Relaxed structures from a DFT study of F on Se's site in free-standing monolayer 2H-MoSe2

They can include metastable forms and reference structures, such as a clean host or a free molecule. Learned potentials proposed many of the starting structures, and made any amorphous part.

A slab (FMo36Se71, charge -2, net moment 1 μB), relaxed in r2SCAN+rVV10:
108
Lattice="19.822 0 0 -9.911 17.1663 0 0 0 19" pbc="T T F"
Se 0.054 1.937 7.688
Se 3.359 1.887 7.834
Se 1.663 4.826 7.833
Se 6.63 1.899 7.938
Se 4.972 4.777 7.917
Se -0.019 7.628 7.944
Se 3.308 7.653 7.938
Se -4.967 16.196 7.945
Se 9.924 1.905 7.972
Se 13.227 1.908 7.971
Se 16.57 1.945 7.994
Se -1.679 4.671 7.998
Se 8.274 4.769 7.967
Se 11.573 4.77 7.993
Se 14.865 4.776 7.985
Se -3.305 7.617 7.984
Se 6.616 7.64 7.967
Se 9.922 7.635 7.994
Se 13.223 7.635 8.005
Se -4.956 10.49 8
Se -1.659 10.487 7.984
Se 1.647 10.496 7.965
Se 4.96 10.502 7.972
Se 8.266 10.498 7.992
Se 11.572 10.493 8.005
Se -3.31 13.346 7.984
Se -0.003 13.35 7.974
Se 9.917 13.345 7.985
Se -6.618 13.356 7.984
Se 3.307 13.356 7.974
Se 6.614 13.361 7.97
Se -8.357 16.237 7.999
Se -1.649 16.205 7.965
Se 1.658 16.212 7.974
Se 4.972 16.222 7.962
Se 8.317 16.237 7.994
Mo 1.652 2.863 9.368
Mo 3.286 0.025 9.564
Mo 13.226 0 9.627
Mo 16.532 0.007 9.613
Mo -0.045 0.294 9.595
Mo -1.418 2.674 9.594
Mo 11.572 2.849 9.637
Mo 4.951 2.86 9.555
Mo 8.258 2.855 9.616
Mo 14.85 2.883 9.633
Mo 0.014 5.694 9.562
Mo 3.3 5.718 9.555
Mo 6.604 5.72 9.605
Mo 9.911 5.719 9.64
Mo 16.499 5.719 9.645
Mo -1.649 8.57 9.631
Mo 1.645 8.574 9.603
Mo 4.95 8.584 9.616
Mo 8.257 8.583 9.64
Mo -3.302 11.444 9.647
Mo 0 11.443 9.63
Mo 3.301 11.443 9.625
Mo 6.602 11.457 9.636
Mo -4.965 14.314 9.632
Mo -1.652 14.305 9.63
Mo 1.651 14.304 9.628
Mo 4.962 14.315 9.627
Mo 8.27 14.278 9.633
Mo 11.551 14.289 9.645
Mo -3.314 17.164 9.604
Mo -0.002 17.164 9.625
Mo 13.221 5.723 9.654
Mo -4.939 8.583 9.658
Mo 11.568 8.585 9.658
Mo 9.916 11.448 9.654
Mo -6.598 11.457 9.658
F -0.347 1.704 11.22
Se 3.197 1.94 11.167
Se 6.569 1.911 11.249
Se -1.59 4.647 11.224
Se 1.626 4.66 11.168
Se 4.927 4.752 11.226
Se 3.288 7.594 11.249
Se -8.334 16.324 11.224
Se 9.904 1.903 11.282
Se 13.23 1.897 11.296
Se 16.577 1.917 11.258
Se 8.241 4.76 11.276
Se 11.561 4.758 11.298
Se 14.877 4.76 11.309
Se -3.278 7.613 11.31
Se 0.01 7.574 11.252
Se 6.591 7.617 11.275
Se 9.905 7.625 11.301
Se 13.224 7.629 11.312
Se -4.946 10.495 11.312
Se -1.641 10.479 11.291
Se 1.651 10.472 11.274
Se 4.948 10.485 11.281
Se 8.25 10.493 11.297
Se 11.568 10.497 11.312
Se -6.609 13.38 11.31
Se -3.308 13.365 11.291
Se 0 13.351 11.286
Se 3.307 13.354 11.28
Se 6.607 13.368 11.296
Se 9.909 13.363 11.309
Se -4.998 16.248 11.253
Se -1.668 16.22 11.275
Se 1.656 16.213 11.28
Se 4.983 16.228 11.28
Se 8.297 16.257 11.258

A slab (FMo36Se71, charge -2, net moment 3 μB), relaxed in r2SCAN+rVV10:
108
Lattice="19.822 0 0 -9.911 17.1663 0 0 0 19" pbc="T T F"
Se 0.012 1.899 7.808
Se 16.469 1.883 7.786
Se -1.655 4.813 7.791
Se 1.675 4.776 7.839
Se 8.243 16.179 7.821
Se 3.318 1.915 7.866
Se 6.611 1.908 7.892
Se 9.904 1.905 7.893
Se 13.195 1.901 7.867
Se 4.96 4.774 7.897
Se 8.258 4.772 7.9
Se 11.557 4.77 7.89
Se 14.862 4.77 7.862
Se -3.307 7.647 7.869
Se 0.008 7.64 7.875
Se 3.309 7.631 7.897
Se 6.608 7.632 7.905
Se 9.909 7.633 7.903
Se 13.212 7.636 7.89
Se -4.958 10.498 7.893
Se -1.651 10.498 7.885
Se 1.653 10.493 7.894
Se 4.954 10.488 7.903
Se 8.258 10.492 7.904
Se 11.559 10.496 7.899
Se -0.001 13.349 7.892
Se 3.297 13.343 7.892
Se 6.604 13.343 7.895
Se -6.607 13.357 7.889
Se -3.302 13.352 7.89
Se 9.907 13.353 7.892
Se -8.264 16.221 7.871
Se -4.944 16.209 7.871
Se -1.651 16.21 7.89
Se 1.64 16.204 7.883
Se 4.937 16.194 7.869
Mo 18.12 2.877 9.362
Mo 3.33 0.005 9.522
Mo 14.87 2.847 9.497
Mo 1.665 2.9 9.484
Mo 4.956 2.862 9.54
Mo 11.565 2.857 9.539
Mo -3.292 5.722 9.498
Mo 0.013 5.706 9.5
Mo 3.286 5.715 9.544
Mo 13.222 5.719 9.533
Mo -4.951 8.584 9.54
Mo -1.65 8.587 9.53
Mo 1.65 8.584 9.543
Mo -3.3 11.446 9.545
Mo -0.003 11.442 9.547
Mo -6.611 11.451 9.549
Mo -8.262 14.314 9.533
Mo -4.95 14.315 9.541
Mo -1.652 14.304 9.546
Mo 1.649 14.305 9.546
Mo 4.947 14.301 9.54
Mo 8.251 14.328 9.539
Mo 9.828 17.143 9.469
Mo -3.306 17.158 9.543
Mo 0 17.161 9.545
Mo 3.294 17.161 9.527
Mo 6.615 17.156 9.493
Mo 8.259 2.864 9.551
Mo 6.608 5.724 9.556
Mo 9.911 5.722 9.553
Mo 4.955 8.584 9.558
Mo 8.259 8.586 9.561
Mo 11.565 8.588 9.553
Mo 3.301 11.443 9.554
Mo 6.603 11.443 9.557
Mo 9.91 11.451 9.554
F 0.283 1.778 10.727
Se 16.591 1.911 11.123
Se -1.621 4.688 11.122
Se -8.303 16.267 11.141
Se 3.27 1.915 11.164
Se 6.6 1.903 11.198
Se 9.917 1.905 11.199
Se 13.239 1.906 11.178
Se 1.617 4.739 11.187
Se 4.943 4.762 11.199
Se 8.26 4.766 11.209
Se 11.576 4.764 11.196
Se 14.894 4.751 11.158
Se -3.291 7.606 11.179
Se -0.006 7.602 11.173
Se 3.293 7.62 11.203
Se 6.605 7.628 11.214
Se 9.917 7.629 11.21
Se 13.226 7.622 11.196
Se -4.953 10.49 11.198
Se -1.653 10.482 11.198
Se 1.645 10.485 11.204
Se 4.951 10.492 11.213
Se 8.261 10.499 11.213
Se 11.564 10.499 11.207
Se -0.002 13.35 11.202
Se -6.613 13.371 11.195
Se -3.307 13.353 11.2
Se 3.302 13.356 11.204
Se 6.606 13.366 11.199
Se 9.91 13.376 11.194
Se -4.962 16.218 11.197
Se -1.653 16.212 11.201
Se 1.656 16.214 11.197
Se 4.967 16.227 11.17
Se 8.246 16.256 11.195

A slab (FMo36Se71, charge -2, net moment 1 μB), relaxed in r2SCAN+rVV10:
108
Lattice="19.822 0 0 -9.911 17.1663 0 0 0 19" pbc="T T F"
Se 0.014 1.915 7.823
Se 3.375 1.89 7.764
Se 1.673 4.838 7.764
Se 4.976 4.78 7.849
Se 6.639 1.9 7.862
Se 9.922 1.906 7.898
Se 13.215 1.907 7.903
Se 16.523 1.915 7.891
Se -1.665 4.717 7.897
Se 8.275 4.772 7.892
Se 11.574 4.771 7.918
Se 14.872 4.764 7.92
Se -3.303 7.604 7.926
Se -0.01 7.636 7.875
Se 6.619 7.641 7.892
Se 9.923 7.636 7.919
Se 13.22 7.628 7.93
Se 3.314 7.659 7.862
Se -4.962 10.486 7.93
Se -1.663 10.487 7.909
Se 1.647 10.498 7.891
Se 4.96 10.499 7.898
Se 8.267 10.498 7.918
Se 11.565 10.495 7.93
Se -3.312 13.342 7.909
Se -0.006 13.348 7.902
Se -6.629 13.365 7.926
Se 3.299 13.351 7.898
Se 6.607 13.351 7.903
Se 9.91 13.358 7.92
Se -8.31 16.226 7.897
Se -4.954 16.199 7.875
Se -1.648 16.204 7.891
Se 1.65 16.208 7.898
Se 4.95 16.209 7.891
Se 8.269 16.212 7.891
Mo 1.727 2.903 9.309
Mo 3.298 0.03 9.494
Mo 6.605 0.002 9.529
Mo 16.517 -0.001 9.537
Mo 19.774 0.065 9.538
Mo 18.202 2.786 9.538
Mo 4.964 2.851 9.482
Mo 8.26 2.858 9.542
Mo 0.024 5.701 9.494
Mo 3.3 5.734 9.482
Mo 6.61 5.723 9.53
Mo 1.653 8.579 9.529
Mo 4.954 8.585 9.542
Mo 11.564 2.855 9.562
Mo 14.865 2.851 9.563
Mo 9.913 5.721 9.565
Mo 13.225 5.716 9.579
Mo 16.534 5.683 9.575
Mo -4.949 8.573 9.582
Mo -1.643 8.576 9.558
Mo 8.26 8.584 9.565
Mo 11.567 8.585 9.582
Mo -3.304 11.444 9.572
Mo -0.004 11.44 9.555
Mo 3.301 11.443 9.551
Mo 6.604 11.447 9.562
Mo -6.613 11.454 9.582
Mo 9.912 11.456 9.579
Mo -4.957 14.316 9.558
Mo -1.657 14.303 9.555
Mo 1.648 14.303 9.553
Mo 4.951 14.305 9.553
Mo 8.25 14.308 9.563
Mo 11.537 14.338 9.575
Mo -0.002 17.164 9.551
Mo 3.302 17.161 9.553
F -0.396 1.678 10.909
Se 3.215 1.946 11.107
Se 1.642 4.671 11.107
Se 4.933 4.755 11.145
Se 6.58 1.911 11.179
Se 9.901 1.904 11.207
Se 13.212 1.896 11.216
Se 16.535 1.895 11.198
Se -1.576 4.699 11.187
Se 14.882 4.748 11.231
Se 8.243 4.763 11.2
Se 11.561 4.76 11.222
Se -3.279 7.602 11.22
Se 0.019 7.588 11.177
Se 3.293 7.603 11.179
Se 6.596 7.617 11.2
Se 9.906 7.626 11.225
Se 13.22 7.624 11.236
Se -4.952 10.492 11.231
Se -1.646 10.481 11.218
Se 1.651 10.473 11.199
Se 4.948 10.483 11.207
Se 8.252 10.493 11.222
Se 11.561 10.498 11.236
Se -0.003 13.349 11.209
Se 3.299 13.348 11.207
Se -6.619 13.386 11.22
Se -3.308 13.361 11.218
Se 6.596 13.354 11.216
Se 9.902 13.374 11.23
Se -4.981 16.249 11.177
Se -1.667 16.22 11.199
Se 1.647 16.209 11.207
Se 4.961 16.215 11.203
Se 8.258 16.232 11.198
Se -8.28 16.312 11.186

A slab (FMo36Se71, charge -2, net moment 1 μB), relaxed in r2SCAN+rVV10:
108
Lattice="19.822 0 0 -9.911 17.1663 0 0 0 19" pbc="T T F"
Se 0 1.965 7.741
Se 3.335 1.895 7.839
Se 16.487 1.894 7.838
Se -1.669 4.8 7.835
Se 1.671 4.798 7.836
Se 6.616 1.901 7.913
Se 9.911 1.903 7.928
Se 13.207 1.901 7.913
Se 4.962 4.771 7.904
Se 8.262 4.766 7.93
Se 11.561 4.766 7.93
Se 14.86 4.77 7.903
Se -3.308 7.645 7.908
Se 0 7.648 7.892
Se 3.309 7.645 7.908
Se 6.608 7.633 7.933
Se 9.911 7.631 7.942
Se 13.214 7.633 7.933
Se -4.956 10.496 7.935
Se -1.653 10.501 7.923
Se 1.653 10.501 7.923
Se 4.957 10.496 7.935
Se 8.257 10.491 7.947
Se 11.565 10.492 7.947
Se 9.911 13.339 7.934
Se -6.611 13.353 7.926
Se -3.305 13.352 7.932
Se 0 13.354 7.928
Se 3.306 13.352 7.932
Se 6.611 13.352 7.927
Se -4.965 16.203 7.912
Se -1.652 16.209 7.925
Se 1.653 16.209 7.925
Se 4.966 16.203 7.913
Se -8.333 16.229 7.955
Se 8.334 16.227 7.956
Mo 1.65 2.844 9.407
Mo 18.171 2.845 9.405
Mo 3.293 0.014 9.547
Mo 16.53 0.014 9.548
Mo 4.945 2.854 9.545
Mo 14.877 2.854 9.545
Mo -3.298 5.723 9.54
Mo 0.001 5.716 9.513
Mo 3.299 5.723 9.54
Mo 0 0.247 9.573
Mo 8.256 2.854 9.581
Mo 11.567 2.854 9.581
Mo 6.603 5.717 9.578
Mo 9.911 5.717 9.59
Mo 13.22 5.717 9.577
Mo -4.947 8.583 9.584
Mo -1.648 8.584 9.565
Mo 1.649 8.584 9.565
Mo 4.948 8.583 9.584
Mo 8.256 8.58 9.597
Mo 11.567 8.58 9.597
Mo -3.3 11.445 9.587
Mo 0 11.447 9.582
Mo 3.301 11.445 9.588
Mo 9.911 11.442 9.602
Mo -6.598 11.453 9.596
Mo 6.598 11.453 9.596
Mo -4.96 14.308 9.583
Mo -1.651 14.305 9.585
Mo 1.652 14.305 9.585
Mo 4.961 14.308 9.584
Mo 8.266 14.266 9.591
Mo 11.557 14.267 9.59
Mo -3.311 17.163 9.572
Mo 0 17.163 9.583
Mo 3.311 17.163 9.573
F 0.006 1.647 11.131
Se -1.611 4.684 11.149
Se 1.612 4.684 11.149
Se 3.219 1.916 11.181
Se 6.578 1.906 11.224
Se 9.911 1.903 11.238
Se 13.245 1.906 11.224
Se 16.604 1.916 11.181
Se 4.928 4.754 11.209
Se 8.25 4.761 11.239
Se 11.573 4.761 11.239
Se 14.895 4.754 11.208
Se -3.284 7.606 11.223
Se 0 7.594 11.202
Se 3.284 7.606 11.223
Se 6.595 7.619 11.242
Se 9.911 7.624 11.249
Se 13.228 7.619 11.241
Se -4.947 10.487 11.246
Se -1.647 10.48 11.236
Se 1.647 10.48 11.236
Se 4.947 10.487 11.246
Se -3.306 13.357 11.24
Se 0 13.352 11.241
Se 3.306 13.357 11.241
Se -4.986 16.231 11.222
Se -1.661 16.216 11.236
Se 1.662 16.216 11.236
Se 4.986 16.231 11.222
Se -8.306 16.268 11.195
Se 8.307 16.269 11.196
Se 8.252 10.489 11.253
Se 11.571 10.49 11.252
Se -6.604 13.364 11.255
Se 6.604 13.364 11.256
Se 9.912 13.353 11.259

A slab (FMo36Se71, charge -2, net moment 1 μB), relaxed in HSE06:
108
Lattice="19.6876 0 0 -9.8438 17.05 0 0 0 19" pbc="T T F"
Se -0.013 1.886 7.832
Se 16.352 1.878 7.798
Se -1.638 4.783 7.812
Se -8.161 16.081 7.813
Se 8.163 16.063 7.798
Se 3.272 1.922 7.888
Se 6.56 1.899 7.906
Se 9.836 1.894 7.904
Se 13.106 1.889 7.88
Se 1.66 4.714 7.887
Se 4.927 4.739 7.908
Se 8.205 4.737 7.911
Se 11.482 4.737 7.898
Se 14.764 4.739 7.877
Se -3.281 7.594 7.88
Se 0.009 7.58 7.891
Se 3.285 7.572 7.906
Se 6.564 7.578 7.911
Se 9.844 7.577 7.907
Se 13.127 7.579 7.896
Se -4.919 10.42 7.898
Se -1.636 10.422 7.897
Se 1.642 10.419 7.902
Se 4.919 10.412 7.904
Se 8.203 10.416 7.898
Se 11.487 10.419 7.897
Se 6.549 13.246 7.88
Se -6.548 13.252 7.88
Se -3.277 13.263 7.897
Se -0.003 13.258 7.902
Se 3.272 13.252 7.894
Se 9.846 13.257 7.877
Se -4.914 16.108 7.891
Se -1.64 16.103 7.902
Se 1.629 16.098 7.894
Se 4.899 16.089 7.867
Mo 17.987 2.864 9.382
Mo 9.833 16.987 9.383
Mo 3.277 0.018 9.52
Mo 6.563 0 9.547
Mo 9.843 -0.001 9.549
Mo 1.623 2.831 9.531
Mo 11.485 2.84 9.543
Mo 14.769 2.827 9.504
Mo -3.265 5.689 9.507
Mo 0.014 5.669 9.52
Mo 13.13 5.68 9.535
Mo -4.916 8.523 9.541
Mo -1.64 8.522 9.536
Mo 1.641 8.524 9.547
Mo 11.49 8.527 9.547
Mo -6.56 11.371 9.541
Mo -3.278 11.368 9.545
Mo 0.001 11.364 9.548
Mo 3.281 11.366 9.549
Mo 6.562 11.366 9.544
Mo 9.844 11.372 9.536
Mo -8.19 14.218 9.507
Mo -4.923 14.209 9.536
Mo -1.642 14.209 9.548
Mo 1.639 14.207 9.545
Mo 4.916 14.207 9.529
Mo 8.193 14.218 9.505
Mo 3.278 17.044 9.529
Mo 6.558 17.047 9.486
Mo 4.915 2.843 9.551
Mo 8.202 2.841 9.555
Mo 3.279 5.676 9.551
Mo 6.565 5.684 9.558
Mo 9.849 5.682 9.553
Mo 4.922 8.523 9.555
Mo 8.206 8.529 9.553
F 0.258 2.04 10.862
Se 16.466 1.891 11.123
Se -1.621 4.669 11.13
Se -8.251 16.152 11.13
Se 8.231 16.155 11.124
Se 3.253 1.891 11.179
Se 6.555 1.893 11.197
Se 9.848 1.893 11.196
Se 13.147 1.891 11.174
Se 1.624 4.712 11.179
Se 4.917 4.733 11.2
Se 8.209 4.735 11.202
Se 11.499 4.734 11.192
Se 14.792 4.72 11.155
Se -3.272 7.56 11.179
Se -0.003 7.556 11.178
Se 3.277 7.571 11.197
Se 6.565 7.582 11.202
Se 9.85 7.581 11.197
Se 13.135 7.571 11.188
Se -4.922 10.419 11.188
Se -1.64 10.411 11.19
Se 1.64 10.417 11.196
Se 4.924 10.423 11.196
Se 8.209 10.432 11.192
Se 11.485 10.431 11.188
Se -6.573 13.277 11.179
Se -3.288 13.265 11.19
Se -0.001 13.26 11.194
Se 3.287 13.266 11.19
Se 6.571 13.281 11.174
Se 9.844 13.29 11.156
Se -4.941 16.109 11.178
Se -1.642 16.102 11.196
Se 1.648 16.105 11.189
Se 4.938 16.112 11.161

A slab (FMo36Se71, charge +1), relaxed in HSE06:
108
Lattice="19.6876 0 0 -9.8438 17.05 0 0 0 19" pbc="T T F"
Se 0.004 1.892 7.783
Se 3.284 1.917 7.863
Se 6.564 1.901 7.901
Se 9.845 1.899 7.908
Se 13.127 1.901 7.899
Se 16.41 1.918 7.86
Se -1.66 4.721 7.86
Se 1.664 4.722 7.861
Se 4.931 4.739 7.901
Se 8.207 4.739 7.911
Se 11.483 4.739 7.91
Se 14.76 4.739 7.899
Se -3.286 7.572 7.899
Se 0.002 7.569 7.888
Se 3.289 7.572 7.899
Se 6.568 7.577 7.911
Se 9.845 7.577 7.916
Se 13.122 7.577 7.91
Se -4.925 10.416 7.908
Se -1.641 10.415 7.9
Se 1.645 10.415 7.9
Se 4.928 10.416 7.908
Se 8.206 10.415 7.911
Se 11.484 10.415 7.911
Se -6.567 13.257 7.901
Se -3.284 13.26 7.901
Se 0.002 13.26 7.902
Se 3.287 13.26 7.9
Se 6.571 13.257 7.9
Se 9.845 13.252 7.902
Se -8.222 16.089 7.863
Se -4.926 16.105 7.89
Se -1.641 16.106 7.901
Se 1.644 16.106 7.9
Se 4.931 16.106 7.888
Se 8.227 16.09 7.862
Mo 0.003 0.035 9.475
Mo 3.248 0.019 9.515
Mo 6.554 0.006 9.546
Mo 13.138 0.007 9.545
Mo 16.445 0.02 9.513
Mo -1.606 2.821 9.474
Mo 1.612 2.822 9.475
Mo 4.909 2.841 9.547
Mo 14.784 2.841 9.544
Mo 0.002 5.64 9.513
Mo -3.272 5.668 9.544
Mo 3.275 5.669 9.546
Mo -1.64 8.51 9.544
Mo 1.643 8.51 9.545
Mo 0.002 11.36 9.549
Mo -8.209 14.221 9.547
Mo -4.932 14.213 9.546
Mo 1.647 14.21 9.55
Mo 4.936 14.213 9.545
Mo 8.212 14.222 9.546
Mo 9.846 0.001 9.553
Mo 8.2 2.843 9.559
Mo 11.492 2.844 9.558
Mo 6.563 5.682 9.561
Mo 9.845 5.682 9.565
Mo 13.128 5.682 9.56
Mo 4.923 8.518 9.558
Mo 8.204 8.525 9.566
Mo 11.486 8.524 9.565
Mo 14.768 8.518 9.557
Mo -3.281 11.364 9.553
Mo 3.285 11.365 9.553
Mo 6.569 11.369 9.558
Mo 9.845 11.367 9.561
Mo 13.122 11.369 9.559
Mo -1.643 14.21 9.55
F 0.004 1.892 10.653
Se 3.223 1.901 11.166
Se 6.549 1.894 11.202
Se 9.846 1.893 11.206
Se 13.144 1.894 11.2
Se 16.469 1.902 11.164
Se -1.615 4.678 11.164
Se 1.618 4.678 11.165
Se 4.914 4.73 11.203
Se 8.202 4.733 11.214
Se 11.49 4.733 11.214
Se 14.777 4.729 11.201
Se 0.001 7.537 11.179
Se -3.272 7.561 11.199
Se 3.275 7.563 11.2
Se 6.56 7.576 11.214
Se 9.845 7.577 11.217
Se 13.13 7.575 11.213
Se -4.92 10.418 11.206
Se -1.638 10.408 11.198
Se 1.641 10.408 11.198
Se 4.923 10.419 11.206
Se 8.204 10.422 11.214
Se 11.486 10.422 11.214
Se -6.569 13.273 11.202
Se -3.287 13.265 11.199
Se 0.002 13.26 11.198
Se 3.291 13.266 11.198
Se 6.572 13.274 11.201
Se 9.845 13.271 11.203
Se -8.238 16.15 11.167
Se -4.953 16.121 11.182
Se -1.647 16.105 11.199
Se 1.652 16.106 11.198
Se 4.958 16.122 11.179
Se 8.242 16.151 11.165

A slab (FMo36Se71, net moment 1 μB), relaxed in HSE06:
108
Lattice="19.6876 0 0 -9.8438 17.05 0 0 0 19" pbc="T T F"
Se -0.022 1.907 7.821
Se 16.34 1.871 7.784
Se -1.654 4.805 7.785
Se 3.277 1.913 7.873
Se 6.559 1.899 7.894
Se 9.833 1.895 7.894
Se 13.097 1.889 7.869
Se 1.66 4.704 7.882
Se 4.922 4.739 7.905
Se 8.196 4.74 7.905
Se 11.47 4.74 7.889
Se 14.75 4.745 7.863
Se -3.291 7.605 7.869
Se 0.01 7.581 7.886
Se 3.285 7.568 7.911
Se 6.56 7.579 7.915
Se 9.835 7.583 7.908
Se 13.115 7.588 7.889
Se -4.928 10.429 7.894
Se -1.638 10.425 7.892
Se 1.647 10.418 7.905
Se 4.925 10.418 7.918
Se 8.2 10.421 7.915
Se 11.477 10.424 7.905
Se -6.568 13.262 7.894
Se -3.282 13.262 7.893
Se 0.003 13.26 7.9
Se 3.286 13.256 7.905
Se 6.573 13.263 7.912
Se 9.842 13.26 7.906
Se -8.221 16.097 7.873
Se -4.922 16.103 7.883
Se -1.642 16.102 7.893
Se 1.637 16.098 7.892
Se 4.924 16.092 7.886
Se 8.241 16.102 7.882
Mo 17.967 2.888 9.352
Mo 0.027 0.04 9.508
Mo 3.266 0.009 9.518
Mo 6.557 0.002 9.54
Mo 9.842 0 9.543
Mo 13.126 0.005 9.531
Mo 16.43 0.011 9.508
Mo 1.62 2.798 9.508
Mo 4.915 2.838 9.546
Mo 8.197 2.842 9.549
Mo 11.48 2.842 9.537
Mo 14.757 2.831 9.494
Mo -3.276 5.696 9.494
Mo 0.003 5.657 9.508
Mo 13.12 5.686 9.528
Mo -4.924 8.529 9.537
Mo -1.645 8.522 9.531
Mo -6.566 11.373 9.549
Mo -3.282 11.369 9.543
Mo 0 11.365 9.549
Mo -8.204 14.217 9.546
Mo -4.927 14.212 9.54
Mo -1.643 14.21 9.545
Mo 1.643 14.209 9.549
Mo 3.271 5.662 9.556
Mo 6.559 5.682 9.561
Mo 9.84 5.684 9.552
Mo 1.64 8.519 9.551
Mo 4.919 8.519 9.566
Mo 8.201 8.527 9.565
Mo 11.482 8.528 9.552
Mo 3.281 11.367 9.561
Mo 6.567 11.372 9.566
Mo 9.843 11.371 9.561
Mo 4.927 14.212 9.551
Mo 8.216 14.228 9.556
F 0.256 1.747 10.772
Se 16.463 1.922 11.12
Se -1.636 4.673 11.119
Se 14.781 4.727 11.147
Se 3.252 1.89 11.176
Se 6.555 1.89 11.195
Se 9.845 1.894 11.193
Se 13.141 1.902 11.174
Se 1.6 4.678 11.171
Se 4.914 4.725 11.206
Se 8.204 4.732 11.205
Se 11.493 4.734 11.19
Se -0.01 7.546 11.174
Se -3.28 7.561 11.174
Se 3.268 7.561 11.206
Se 6.56 7.574 11.215
Se 9.847 7.576 11.206
Se 13.131 7.571 11.19
Se -4.921 10.418 11.193
Se -1.644 10.409 11.191
Se 1.635 10.413 11.204
Se 4.92 10.42 11.213
Se 8.205 10.423 11.216
Se 11.488 10.421 11.205
Se -6.562 13.27 11.196
Se -3.286 13.264 11.192
Se -0.002 13.262 11.197
Se 3.284 13.269 11.204
Se 6.571 13.281 11.206
Se 9.849 13.274 11.206
Se -8.213 16.131 11.176
Se -4.939 16.113 11.18
Se -1.645 16.105 11.192
Se 1.648 16.11 11.191
Se 4.944 16.127 11.174
Se 8.234 16.167 11.171

A slab (FMo36Se71, charge -1, net moment 2 μB), relaxed in HSE06:
108
Lattice="19.6876 0 0 -9.8438 17.05 0 0 0 19" pbc="T T F"
Se 0.013 1.886 7.837
Se 16.356 1.862 7.791
Se -1.638 4.795 7.791
Se 3.286 1.899 7.89
Se 6.559 1.896 7.896
Se 9.836 1.892 7.891
Se 13.104 1.884 7.865
Se 4.922 4.744 7.904
Se 8.198 4.738 7.901
Se 11.477 4.736 7.883
Se 14.763 4.738 7.862
Se 1.668 4.751 7.855
Se -3.283 7.601 7.866
Se 0.01 7.592 7.885
Se 3.287 7.584 7.906
Se 6.561 7.582 7.909
Se 9.839 7.581 7.901
Se 13.121 7.584 7.883
Se -4.924 10.428 7.891
Se -1.638 10.429 7.888
Se 1.644 10.424 7.901
Se 4.921 10.42 7.912
Se 8.199 10.419 7.909
Se 11.48 10.424 7.901
Se -6.565 13.264 7.896
Se -3.28 13.262 7.894
Se 0 13.261 7.897
Se 3.278 13.255 7.901
Se 6.559 13.252 7.906
Se 9.838 13.258 7.903
Se -8.205 16.1 7.89
Se -4.91 16.096 7.882
Se -1.64 16.101 7.894
Se 1.633 16.095 7.888
Se 4.914 16.086 7.884
Se 8.201 16.07 7.853
Mo 17.983 2.878 9.36
Mo 13.119 0 9.527
Mo 4.924 2.848 9.545
Mo 8.202 2.84 9.545
Mo 11.485 2.84 9.531
Mo 14.765 2.822 9.492
Mo 1.643 2.902 9.506
Mo -3.264 5.694 9.492
Mo 0.011 5.675 9.51
Mo 9.846 5.682 9.544
Mo 13.127 5.682 9.521
Mo -4.92 8.525 9.531
Mo -1.644 8.53 9.528
Mo 1.642 8.531 9.547
Mo 11.487 8.525 9.544
Mo -6.562 11.369 9.545
Mo -3.279 11.367 9.541
Mo -0.001 11.368 9.547
Mo -4.918 14.21 9.543
Mo -1.64 14.208 9.545
Mo 1.639 14.208 9.547
Mo 4.916 14.204 9.547
Mo 11.481 14.205 9.544
Mo -6.539 17.039 9.53
Mo -3.28 17.045 9.543
Mo 0 17.048 9.541
Mo 6.573 17.043 9.509
Mo 9.786 17.018 9.505
Mo 3.27 5.687 9.552
Mo 6.561 5.687 9.555
Mo 4.922 8.527 9.561
Mo 8.203 8.525 9.557
Mo 3.278 11.368 9.557
Mo 6.56 11.365 9.56
Mo 9.84 11.367 9.554
Mo 8.193 14.217 9.551
F 0.309 1.718 10.733
Se 16.472 1.911 11.118
Se -1.622 4.67 11.118
Se 14.791 4.722 11.14
Se 3.257 1.904 11.165
Se 6.558 1.893 11.193
Se 9.85 1.895 11.188
Se 13.144 1.898 11.169
Se 1.611 4.731 11.2
Se 4.914 4.735 11.198
Se 8.206 4.733 11.197
Se 11.499 4.733 11.181
Se -3.275 7.559 11.17
Se -0.01 7.562 11.172
Se 3.273 7.577 11.203
Se 6.563 7.577 11.208
Se 9.851 7.574 11.197
Se 13.135 7.568 11.181
Se -4.919 10.414 11.188
Se -1.643 10.412 11.189
Se 1.634 10.419 11.202
Se 4.918 10.422 11.209
Se 8.204 10.42 11.208
Se 11.489 10.419 11.196
Se -6.564 13.267 11.193
Se -3.281 13.259 11.193
Se -0.002 13.262 11.196
Se 3.278 13.267 11.202
Se 6.559 13.268 11.203
Se 9.841 13.27 11.197
Se -8.226 16.122 11.163
Se -4.921 16.103 11.196
Se -1.639 16.104 11.193
Se 1.645 16.108 11.189
Se 4.93 16.119 11.172
Se 8.19 16.131 11.201
